Relaxed surfaces of SnSi9 (P21)

Miller indices refer to the conventional cell with roughly a = 6.8 Å, b = 6.5 Å, c = 10.3 Å, beta = 109.1°. A slab's termination, or an adsorbate's site, needn't be the most stable one. Unless it was free, the lattice is the bulk crystal's, which may come from another functional.

A (001) slab (36 Si and 4 Sn atoms), relaxed in r2SCAN with the first 16 atoms held:
40
Lattice="6.4637 0 0 0 6.7616 0 0 0 31.9634" pbc="T T F"
Si 4.099 2.315 12.872
Si -0.001 2.271 13.023
Si 3.231 4.49 13.04
Si 0.867 4.446 13.19
Si 0.641 1.094 14.96
Sn 3.224 1.117 14.984
Si 4.101 5.455 15.003
Si 0.005 5.583 15.057
Si 0.004 2.264 16.906
Si 0.851 4.477 16.968
Si 3.246 4.5 16.979
Si 4.1 2.314 17.095
Si 0.868 1.065 18.734
Si 3.236 1.115 18.922
Si 0.014 5.641 18.85
Si 4.083 5.663 18.86
Si 6.414 5.606 7.058
Si 3.182 1.157 7.175
Si 1.007 0.782 7.678
Si 4.262 5.957 7.674
Si 0.843 4.478 8.924
Si 4.061 2.259 9.079
Si 6.436 2.307 9.088
Si 3.197 4.466 9.106
Si 3.231 1.184 11.007
Si 0.865 1.305 11.052
Sn 6.457 5.633 11.076
Si 3.87 5.666 11.072
Si 3.233 4.564 20.78
Si 0.864 4.698 20.84
Si 3.875 2.284 20.867
Sn 6.456 2.27 20.851
Si 4.127 5.73 22.649
Si 3.257 1.148 22.843
Si 0.012 5.62 22.835
Si 0.909 1.016 22.965
Si 6.252 2.524 24.284
Sn 3.004 4.191 24.379
Si 4.132 1.957 24.891
Si 0.562 4.602 24.911
